Relaxed structures: Ag(001) on LaInO3(100) (orthorhombic perovskite structure)

The metal film is strained to fit the substrate, and the learned potential PET-MAD placed it. DFT then relaxed the substrate's upper half and the film's two nearest planes, with the rest of the film rigid.

The substrate's slab alone (8 In, 8 La and 24 O atoms), relaxed in r2SCAN+rVV10:
40
Lattice="0 5.7177 0 -8.2191 0 0 0 0 30.0648" pbc="T T F"
O -8.079 1.949 5.5
O -4.254 1.949 5.5
O -6.166 5.07 6.036
La -2.057 2.728 6.146
In -8.105 0.088 6.436
In -4.227 0.088 6.436
O -2.057 0.398 6.503
La -6.167 2.8 6.546
O -3.632 4.03 7.493
O -0.48 4.03 7.493
O -7.757 1.063 8.28
O -4.57 1.062 8.282
O -6.165 3.534 9.017
La -2.056 5.594 8.975
In -8.184 2.884 9.303
In -4.146 2.883 9.303
O -2.055 2.26 9.425
La -6.165 0.092 9.751
O -3.622 4.599 10.513
O -0.487 4.599 10.513
O -7.732 1.74 11.127
O -4.597 1.74 11.127
La -2.055 2.95 11.889
O -6.165 5.118 12.215
In -4.075 0.024 12.337
In -0.036 0.024 12.337
O -2.056 0.674 12.623
La -6.167 2.735 12.666
O -3.646 3.923 13.36
O -0.459 3.92 13.357
O -7.742 1.171 14.145
O -4.59 1.171 14.146
O -6.167 3.256 15.138
La -2.059 5.659 15.092
In -3.996 2.947 15.204
In -0.119 2.947 15.203
La -6.167 5.587 15.493
O -2.057 2.211 15.603
O -3.97 4.809 16.14
O -0.145 4.808 16.139

The strained film alone (24 Ag atoms), relaxed in r2SCAN+rVV10:
24
Lattice="0 5.7177 0 -8.2191 0 0 0 0 30.0648" pbc="T T F"
Ag -7.587 0.282 17.807
Ag -4.847 0.282 17.807
Ag -2.108 0.282 17.807
Ag -7.587 3.14 17.807
Ag -4.847 3.14 17.807
Ag -2.108 3.14 17.807
Ag -6.216 1.711 19.895
Ag -3.477 1.711 19.895
Ag -0.737 1.711 19.895
Ag -6.216 4.57 19.895
Ag -3.477 4.57 19.895
Ag -0.737 4.57 19.895
Ag -7.584 0.284 22.018
Ag -4.844 0.284 22.018
Ag -2.104 0.284 22.018
Ag -7.584 3.143 22.018
Ag -4.844 3.143 22.018
Ag -2.104 3.143 22.018
Ag -6.214 1.714 24.056
Ag -3.474 1.714 24.056
Ag -0.734 1.714 24.056
Ag -6.214 4.572 24.056
Ag -3.474 4.572 24.056
Ag -0.734 4.572 24.056
